Relaxed structures: Cmcm BaPd(010) on Fd-3m HfW2(111)

6 cells of BaPd(010) on 5 of HfW2(111), with [001] along [1-21]; the film is strained by +1.3% and +0.4% in the plane and −1.0% along its normal. The learned potential PET-MAD placed the film on the substrate, for up to three pairs of terminations. DFT then relaxed up to 6 Å on each side of the interface, with the rest of the substrate held and the rest of the film rigid, and the same atoms of each slab alone.

The interface (24 Ba, 30 Hf, 24 Pd and 60 W atoms), relaxed in r2SCAN+rVV10:
138
Lattice="0 9.2568 0 -13.361 -4.6284 0 0 0 35.84" pbc="T T F"
Hf -10.682 -3.08 6.539
Hf -13.354 1.549 6.539
Hf -8.01 1.549 6.539
Hf -2.666 1.549 6.539
Hf -5.338 6.177 6.539
W -13.35 -4.625 6.952
W -10.678 0.003 6.952
W -5.334 0.003 6.952
W -8.006 4.631 6.952
W -2.661 4.631 6.952
Hf -13.349 -1.539 7.459
Hf -8.004 -1.539 7.459
Hf -10.677 3.09 7.459
Hf -5.332 3.09 7.459
Hf -2.66 7.718 7.459
W -12.021 -3.857 9.07
W -10.684 -1.544 9.073
W -5.339 -1.544 9.073
W -12.02 0.772 9.074
W -9.349 0.771 9.07
W -6.676 0.772 9.074
W -4.004 0.771 9.07
W -1.332 0.773 9.074
W -13.356 3.085 9.073
W -8.011 3.085 9.073
W -2.667 3.085 9.073
W -9.348 5.401 9.074
W -6.676 5.4 9.07
W -4.004 5.401 9.074
W -1.332 5.4 9.07
Hf -13.358 -1.542 10.71
Hf -8.013 -1.542 10.71
Hf -10.686 3.086 10.71
Hf -5.341 3.086 10.71
Hf -2.669 7.715 10.71
W -10.687 -3.087 11.248
W -13.359 1.542 11.248
W -8.015 1.542 11.248
W -2.67 1.542 11.248
W -5.343 6.17 11.248
Hf -10.689 0 11.802
Hf -5.344 0 11.802
Hf 0 0 11.802
Hf -8.017 4.628 11.802
Hf -2.672 4.628 11.802
W -12.024 -2.313 13.432
W -9.358 -2.314 13.434
W -6.673 -2.312 13.433
W -8.017 0.008 13.441
W -2.676 0.006 13.448
W -12.03 2.315 13.446
W -9.35 2.314 13.445
W -6.679 2.314 13.447
W -4.008 2.318 13.447
W -1.347 2.317 13.434
W -10.689 4.63 13.448
W -5.342 4.633 13.449
W -0.001 4.636 13.441
W -4.01 6.946 13.449
W -1.339 6.943 13.445
Hf -10.69 0.007 15.089
Hf -5.345 0.006 15.096
Hf -8.019 4.62 15.057
Hf -2.677 4.635 15.097
Hf -0.001 9.246 15.058
W -8.016 -1.524 15.582
W -10.69 3.083 15.63
W -5.351 3.09 15.631
W -0.005 3.103 15.583
W -2.67 7.721 15.63
Hf -10.691 -3.08 16.213
Hf -8.02 1.548 16.231
Hf -2.69 1.549 16.223
Hf -5.334 6.18 16.222
Hf -0.001 6.177 16.23
W -0.025 1.516 17.639
W -7.994 6.146 17.642
W -11.994 -0.78 17.793
W -9.391 -0.777 17.803
W -6.695 -0.76 17.776
W -4.035 -0.754 17.824
W -10.689 1.501 17.78
W -5.347 1.517 17.783
W -12.037 3.901 17.803
W -9.341 3.9 17.799
W -6.754 3.87 17.787
W -3.986 3.875 17.821
W -1.337 3.87 17.774
W -2.676 6.153 17.785
W -1.262 8.496 17.785
Pd -5.358 3.007 20.047
Pd -2.663 7.634 20.05
Pd -5.357 0.09 20.104
Pd -10.693 3.283 20.111
Pd -2.669 4.715 20.102
Pd -10.691 -0.3 20.173
Ba -13.236 1.523 20.231
Ba -8.147 1.53 20.236
Ba -2.622 1.543 20.252
Ba -5.402 6.171 20.253
Ba -12.447 -3.108 20.605
Ba -8.942 6.139 20.609
Pd -10.694 1.528 22.355
Pd -5.949 1.561 22.463
Pd -2.079 6.182 22.462
Pd -10.697 -3.067 23.134
Pd -1.504 1.544 23.122
Pd -6.524 6.167 23.122
Ba -4.017 -0.767 23.325
Ba -4.013 3.861 23.327
Ba -12.914 -0.656 23.515
Ba -8.479 -0.657 23.515
Ba -12.906 3.749 23.532
Ba -8.486 3.75 23.535
Ba -10.697 -3.083 26.164
Ba -10.697 1.545 26.164
Ba -6.244 1.545 26.164
Ba -1.79 1.545 26.164
Ba -6.244 6.174 26.164
Ba -1.79 6.174 26.164
Pd -12.919 -0.765 27.003
Pd -8.465 -0.765 27.003
Pd -4.011 -0.765 27.003
Pd -12.919 3.863 27.003
Pd -8.465 3.863 27.003
Pd -4.011 3.863 27.003
Pd -12.925 -3.078 28.463
Pd -12.925 1.55 28.463
Pd -8.471 1.55 28.463
Pd -4.017 1.55 28.463
Pd -8.471 6.179 28.463
Pd -4.017 6.179 28.463
Ba -10.694 -0.766 29.456
Ba -6.241 -0.766 29.456
Ba -10.694 3.863 29.456
Ba -6.241 3.863 29.456
Ba -1.787 3.863 29.456
Ba -1.787 8.491 29.456

The strained slab of Cmcm BaPd(010) alone (24 Ba and 24 Pd atoms), relaxed in r2SCAN+rVV10:
48
Lattice="0 9.2568 0 -13.361 -4.6284 0 0 0 22.4" pbc="T T F"
Ba -12.935 -3.065 6.66
Ba -12.933 1.565 6.661
Ba -8.481 1.562 6.66
Ba -4.024 1.562 6.66
Ba -8.482 6.191 6.66
Ba -4.028 6.188 6.66
Pd -10.71 -0.752 7.658
Pd -6.262 -0.748 7.662
Pd -10.716 3.88 7.663
Pd -6.26 3.883 7.659
Pd -1.806 3.88 7.665
Pd -1.805 8.513 7.656
Pd -10.711 -3.063 9.12
Pd -10.712 1.563 9.115
Pd -6.257 1.569 9.117
Pd -1.803 1.564 9.123
Pd -6.258 6.192 9.115
Pd -1.804 6.197 9.115
Ba -4.031 -0.75 9.942
Ba -12.938 -0.749 9.944
Ba -8.484 -0.75 9.944
Ba -12.94 3.878 9.944
Ba -8.486 3.878 9.944
Ba -4.03 3.877 9.944
Ba -10.712 -3.068 12.448
Ba -10.712 1.56 12.448
Ba -6.258 1.56 12.448
Ba -1.805 1.56 12.448
Ba -6.258 6.188 12.448
Ba -1.805 6.188 12.448
Pd -12.933 -0.751 13.288
Pd -8.48 -0.751 13.288
Pd -4.026 -0.751 13.288
Pd -12.933 3.878 13.288
Pd -8.48 3.878 13.288
Pd -4.026 3.878 13.288
Pd -12.939 -3.063 14.747
Pd -12.939 1.565 14.747
Pd -8.486 1.565 14.747
Pd -4.032 1.565 14.747
Pd -8.486 6.194 14.747
Pd -4.032 6.194 14.747
Ba -10.709 -0.751 15.74
Ba -6.255 -0.751 15.74
Ba -10.709 3.877 15.74
Ba -6.255 3.877 15.74
Ba -1.802 3.877 15.74
Ba -1.802 8.506 15.74

The interface (24 Ba, 30 Hf, 24 Pd and 60 W atoms), relaxed in r2SCAN+rVV10:
138
Lattice="0 9.2568 0 -13.361 -4.6284 0 0 0 35.84" pbc="T T F"
W -12.044 -3.879 6.566
W -10.689 -1.52 6.568
W -5.344 -1.52 6.568
W -9.372 0.75 6.566
W -4.027 0.75 6.566
W -11.998 0.751 6.568
W -6.654 0.751 6.568
W -1.309 0.751 6.568
W -8.017 3.108 6.568
W -2.672 3.108 6.568
W -9.326 5.379 6.568
W -6.699 5.378 6.566
W -3.981 5.379 6.568
W -1.355 5.378 6.566
W 0 7.736 6.568
Hf -13.359 -1.544 8.047
Hf -8.015 -1.544 8.047
Hf -10.687 3.085 8.047
Hf -5.342 3.085 8.047
Hf -2.67 7.713 8.047
W -10.687 -3.087 8.674
W -13.359 1.541 8.674
W -8.015 1.541 8.674
W -2.67 1.541 8.674
W -5.342 6.17 8.674
Hf -10.688 -0.001 9.178
Hf -5.343 -0.001 9.178
Hf -8.016 4.627 9.178
Hf -2.671 4.627 9.178
Hf 0.001 9.256 9.178
W -12.025 -2.314 10.845
W -9.351 -2.314 10.845
W -6.681 -2.314 10.845
W -8.017 -0.002 10.843
W -2.672 -0.002 10.843
W -12.023 2.314 10.845
W -9.353 2.314 10.845
W -6.679 2.314 10.845
W -4.009 2.314 10.845
W -1.334 2.314 10.845
W -10.689 4.626 10.843
W -5.344 4.626 10.843
W 0 4.626 10.843
W -4.007 6.943 10.845
W -1.336 6.942 10.845
Hf -10.689 0 12.486
Hf -5.344 0 12.486
Hf 0 0 12.486
Hf -8.017 4.628 12.486
Hf -2.672 4.628 12.486
W -8.017 -1.54 13.03
W -10.694 3.087 13.032
W -5.339 3.088 13.032
W -0.004 3.092 13.044
W -2.668 7.719 13.044
Hf -10.691 -3.086 13.567
Hf -8.016 1.541 13.578
Hf -2.668 1.544 13.591
Hf -5.343 6.172 13.568
Hf -0.005 6.171 13.591
W -13.359 -3.08 15.228
W -12.035 -0.771 15.219
W -9.344 -0.775 15.203
W -6.688 -0.774 15.207
W -3.998 -0.769 15.216
W -10.693 1.55 15.207
W -5.34 1.551 15.207
W -12.028 3.867 15.217
W -9.349 3.862 15.201
W -6.686 3.863 15.202
W -4.006 3.864 15.215
W -1.334 3.857 15.242
W -8.017 6.17 15.211
W -2.676 6.176 15.228
W -1.339 8.485 15.243
Hf -10.664 -3.073 16.726
Hf -5.368 6.183 16.725
Hf -8.016 1.512 16.788
Hf -2.658 1.548 16.824
Hf -0.014 6.176 16.824
W -10.675 -0.052 17.323
W -5.359 -0.045 17.325
W -0.012 0.02 17.403
W -2.669 4.649 17.402
W -8.019 4.712 17.439
Hf -10.621 3.081 17.754
Hf -5.41 3.081 17.754
Hf -13.275 -1.584 17.92
Hf -8.017 -1.558 17.923
Hf -2.757 7.673 17.916
Pd -8.017 2.918 19.236
Pd -12.792 2.951 19.291
Pd -3.238 2.953 19.293
Ba -10.376 5.614 20.242
Ba -5.667 5.61 20.245
Ba -10.306 0.616 20.307
Ba -5.744 0.613 20.305
Ba -1.351 0.765 20.393
Ba -1.331 5.406 20.398
Pd -12.678 -1.518 20.747
Pd -3.374 7.741 20.741
Pd -8.023 -1.57 20.765
Pd -8.023 0.658 22.658
Pd -8.022 5.611 22.692
Pd -12.477 -3.579 22.784
Pd -12.466 0.658 22.764
Pd -3.578 0.653 22.764
Pd -3.569 5.681 22.783
Ba -10.233 3.139 23.303
Ba -5.818 3.137 23.306
Ba -10.254 -1.502 23.537
Ba -5.795 -1.503 23.538
Ba -1.455 3.145 23.48
Ba -1.234 7.774 23.485
Ba -12.478 -3.809 26.043
Ba -12.478 0.819 26.043
Ba -8.025 0.819 26.043
Ba -3.571 0.819 26.043
Ba -8.025 5.448 26.043
Ba -3.571 5.448 26.043
Pd -10.246 -1.491 26.883
Pd -5.792 -1.491 26.883
Pd -10.246 3.137 26.883
Pd -5.792 3.137 26.883
Pd -1.339 3.137 26.883
Pd -1.339 7.765 26.883
Pd -10.252 0.825 28.342
Pd -5.798 0.825 28.342
Pd -1.345 0.825 28.342
Pd -10.252 5.453 28.342
Pd -5.798 5.453 28.342
Pd -1.345 5.453 28.342
Ba -12.476 -1.492 29.335
Ba -8.022 -1.492 29.335
Ba -12.476 3.137 29.335
Ba -8.022 3.137 29.335
Ba -3.568 3.137 29.335
Ba -3.568 7.765 29.335

The interface (24 Ba, 30 Hf, 24 Pd and 60 W atoms), relaxed in r2SCAN+rVV10:
138
Lattice="0 9.2568 0 -13.361 -4.6284 0 0 0 38.4" pbc="T T F"
W -13.354 -4.62 7.643
W -10.682 0.009 7.643
W -5.338 0.009 7.643
W -8.01 4.637 7.643
W -2.666 4.637 7.643
Hf -13.351 -1.535 8.161
Hf -8.007 -1.535 8.161
Hf -10.679 3.093 8.161
Hf -5.335 3.093 8.161
Hf -2.663 7.721 8.161
W -12.012 -3.852 9.632
W -10.683 -1.551 9.635
W -5.338 -1.551 9.635
W -12.027 0.778 9.634
W -9.339 0.777 9.632
W -6.682 0.778 9.634
W -3.995 0.777 9.632
W -1.338 0.778 9.634
W -13.355 3.077 9.635
W -8.01 3.077 9.635
W -2.666 3.077 9.635
W -9.354 5.407 9.634
W -6.667 5.405 9.632
W -4.01 5.407 9.634
W -1.323 5.405 9.632
Hf -13.358 -1.544 11.296
Hf -8.013 -1.544 11.296
Hf -10.686 3.084 11.296
Hf -5.341 3.084 11.296
Hf -2.669 7.713 11.296
W -10.685 -3.087 11.84
W -13.358 1.542 11.84
W -8.013 1.542 11.84
W -2.669 1.542 11.84
W -5.341 6.17 11.84
Hf -10.687 -0.001 12.365
Hf -5.342 -0.001 12.365
Hf -13.359 4.627 12.365
Hf -8.014 4.627 12.365
Hf -2.67 4.627 12.365
W -12.025 -2.314 14.02
W -9.353 -2.314 14.02
W -6.681 -2.314 14.02
W -8.017 0 14.02
W -2.672 0 14.02
W -12.025 2.314 14.02
W -9.353 2.314 14.02
W -6.681 2.314 14.02
W -4.008 2.314 14.02
W -1.336 2.314 14.02
W -10.689 4.628 14.02
W -5.344 4.628 14.02
W 0 4.628 14.02
W -4.008 6.943 14.02
W -1.336 6.943 14.02
Hf 0.001 9.256 15.634
Hf -10.684 0.001 15.659
Hf -5.345 0.004 15.655
Hf -8.016 4.633 15.656
Hf -2.676 4.63 15.659
W -8.013 -1.541 16.201
W -10.683 3.076 16.208
W -5.348 3.086 16.2
W 0 3.087 16.191
W -2.678 7.706 16.207
Hf -10.688 -3.09 16.727
Hf -2.671 1.538 16.727
Hf -8.014 1.553 16.744
Hf -5.344 6.183 16.745
Hf 0 6.175 16.736
W -12.062 3.878 18.34
W -1.296 8.508 18.334
W -12.006 -0.763 18.372
W -9.355 -0.76 18.377
W -4.035 -0.751 18.376
W -6.655 -0.712 18.385
W -10.661 1.457 18.438
W -5.303 1.546 18.418
W -0.001 1.538 18.386
W -9.323 3.881 18.369
W -6.703 3.916 18.39
W -4.008 3.866 18.377
W -1.357 3.866 18.374
W -2.704 6.085 18.441
W -8.058 6.175 18.418
Hf -10.799 -3.151 19.822
Hf -2.558 1.472 19.823
Hf -7.873 1.659 19.84
Hf -5.492 6.291 19.842
Hf -0.006 6.274 19.777
Pd -10.826 2.866 20.649
Pd -2.529 7.503 20.653
Ba -0.007 3.732 21.75
Ba -9.133 -0.634 21.761
Ba -4.926 -0.129 21.755
Ba -4.236 3.993 21.762
Ba -13.352 4.352 21.78
Ba -8.434 4.501 21.75
Pd -7.068 1.853 22.532
Pd -6.299 6.485 22.536
Pd -11.026 -2.985 22.562
Pd -2.337 1.634 22.561
Pd -2.264 -0.535 24.23
Pd -11.106 4.106 24.242
Pd -11.189 -0.798 24.34
Pd -6.814 -0.563 24.269
Pd -2.178 3.825 24.339
Pd -6.556 4.063 24.267
Ba -0.004 6.35 24.748
Ba -9.07 1.783 24.899
Ba -4.297 6.408 24.9
Ba -8.822 -2.9 25.095
Ba -4.545 1.727 25.095
Ba -0.004 1.669 25.135
Ba -11.138 -0.581 27.579
Ba -6.684 -0.581 27.579
Ba -2.231 -0.581 27.579
Ba -11.138 4.047 27.579
Ba -6.684 4.047 27.579
Ba -2.231 4.047 27.579
Pd -13.359 -2.892 28.419
Pd -8.906 -2.892 28.419
Pd -13.359 1.737 28.419
Pd -8.906 1.737 28.419
Pd -4.452 1.737 28.419
Pd -4.452 6.365 28.419
Pd -8.912 -0.576 29.879
Pd -4.458 -0.576 29.879
Pd -8.912 4.052 29.879
Pd -4.458 4.052 29.879
Pd -0.004 4.052 29.879
Pd -0.004 8.681 29.879
Ba -11.135 -2.892 30.872
Ba -11.135 1.736 30.872
Ba -6.681 1.736 30.872
Ba -2.228 1.736 30.872
Ba -6.681 6.365 30.872
Ba -2.228 6.365 30.872
